Relaxed surfaces of GeAs2SIn4 (I-4)

Miller indices refer to the conventional cell with roughly a = 6.0 Å, c = 12.2 Å. A slab's termination, or an adsorbate's site, needn't be the most stable one. Unless it was free, the lattice is the bulk crystal's, which may come from another functional.

A (102) slab (10 As, 5 Ge, 20 In and 5 S atoms), relaxed in r2SCAN+rVV10 with the first 8 atoms held:
40
Lattice="6.094 0 0 0 17.0874 0 0 0 22.9747" pbc="T T F"
In 1.502 17.036 11.441
As 3.047 2.099 11.488
In 1.546 4.28 11.503
Ge 3.047 6.37 11.488
In 1.545 8.46 11.473
S 3.047 10.642 11.488
In 1.501 12.793 11.534
As 3.047 14.914 11.488
Ge 3.388 10.702 6.663
As 3.266 2.149 6.934
As 3.215 6.387 6.989
S 3.038 14.926 7.309
In 1.972 8.67 7.579
In 1.909 12.614 7.642
In 1.962 4.255 7.71
In 1.91 0.074 7.752
In 4.459 10.629 9.136
In 4.546 2.105 9.276
In 4.488 6.443 9.314
As 0.004 8.548 9.335
In 4.595 14.947 9.347
Ge 6.027 -0.001 9.365
S 6.07 4.255 9.368
As 6.045 12.749 9.371
As 6.066 4.144 13.624
In 4.554 6.286 13.587
As 6.003 8.492 13.58
Ge 6.08 12.785 13.642
S 6.083 17.057 13.598
In 4.551 10.705 13.719
In 4.546 14.877 13.701
In 4.431 2.046 13.799
In 1.896 8.597 15.223
In 1.973 4.03 15.303
In 1.925 12.729 15.326
In 1.962 0.026 15.36
S 3.029 6.382 15.674
As 3.22 14.914 15.987
As 3.278 10.578 16.054
Ge 3.389 2.056 16.291

A (110) slab (6 As, 3 Ge, 12 In and 3 S atoms), relaxed in r2SCAN+rVV10 with the first 8 atoms held:
24
Lattice="7.3774 0 0 -2.3436 6.9953 0 0 0 25.1449" pbc="T T F"
As 3.689 0 11.51
In 3.697 2.648 11.479
S -1.172 3.498 11.51
In -1.163 6.147 11.542
Ge 0 0 13.665
In 0.06 2.573 13.666
As 2.517 3.498 13.665
In 2.613 6.121 13.664
As -0.952 3.302 6.933
S 1.375 6.985 7.227
In 4.021 2.525 7.642
In -0.844 5.812 7.64
As 7.346 0.021 9.313
In 0.042 2.655 9.34
Ge 2.456 3.542 9.366
In 2.551 6.1 9.366
S 3.683 0 15.749
As 6.154 3.526 15.727
In -1.182 6.179 15.872
In 3.627 2.675 16.009
In 0.416 2.471 17.506
In 2.944 5.748 17.52
As -2.206 6.95 18.159
Ge 2.712 3.294 18.448

A (103) slab (8 As, 4 Ge, 16 In and 4 S atoms), relaxed in r2SCAN+rVV10 with the first 12 atoms held:
32
Lattice="6.094 0 0 -3.047 10.9277 0 0 0 27.3035" pbc="T T F"
In 4.548 1.192 11.415
As 0 3.281 11.785
In 4.549 5.372 12.154
As 0 7.471 12.62
In -1.501 9.607 13.061
Ge 3.047 0.733 13.455
In 1.545 2.785 13.849
S 3.047 4.922 14.29
In 1.501 7.022 14.755
As 3.047 9.112 15.124
In 4.549 0.274 15.493
As 0 2.373 15.959
S 0.079 4.011 7.713
In 5.513 1.511 8.027
As 0.11 8.447 8.084
In -1.131 6.149 8.504
In -1.533 10.379 8.863
As 3.105 1.558 9.185
In 1.648 3.737 9.735
Ge 2.977 5.902 10.121
In 1.387 7.968 10.4
S 3.013 9.98 10.941
In 4.587 4.455 16.435
Ge 0.037 6.536 16.874
In -1.474 8.679 17.284
S -0.182 10.921 17.521
In 1.206 2.198 18.309
In 2.057 6.313 18.576
As 3.281 3.827 18.652
In 1.826 10.801 19.203
As 3.192 8.516 19.517
Ge 5.138 2.435 20.08

A (110) slab (12 As, 6 Ge, 24 In and 6 S atoms), relaxed in r2SCAN+rVV10:
48
Lattice="8.6182 0 0 0 11.9763 0 0 0 27.2688" pbc="T T F"
Ge 4.303 11.745 6.617
As 0.003 11.864 6.912
In 6.385 0.97 7.533
In 2.231 0.979 7.604
As 2.137 8.829 9.032
In 4.246 10.463 9.01
In 0.054 10.453 9.172
As 6.416 2.999 9.305
S 6.464 9.082 9.27
S 2.147 3.089 9.413
In 8.577 4.303 9.919
In 4.31 4.444 9.918
Ge 0.001 0.015 11.318
As 4.302 0.016 11.3
In 6.436 7.721 11.354
In 2.201 7.763 11.356
In 2.128 1.431 11.617
In 6.485 1.458 11.571
As 0.014 6.246 11.567
Ge 4.306 6.29 11.672
In 0.002 10.67 13.535
As 2.146 3.116 13.635
S 6.463 3.13 13.618
As 6.473 9.104 13.633
In 4.318 10.652 13.554
In 4.3 4.664 13.715
In 8.616 4.681 13.734
S 2.155 9.118 13.651
Ge 4.312 0.302 15.597
As 8.604 0.258 15.702
In 2.133 7.446 15.698
In 6.49 7.42 15.652
In 2.182 1.733 15.915
In 6.417 1.775 15.913
As 4.316 6.004 15.969
Ge 8.617 6.003 15.951
In 0.041 10.292 17.35
In 4.308 10.432 17.351
S 6.471 9.078 17.856
S 2.154 3.094 17.999
As 2.202 8.987 17.964
In 8.564 4.465 18.096
As 6.481 2.841 18.237
In 4.372 4.474 18.258
In 2.233 6.958 19.736
In 6.387 6.967 19.665
As 8.615 5.876 20.357
Ge 4.315 5.757 20.652
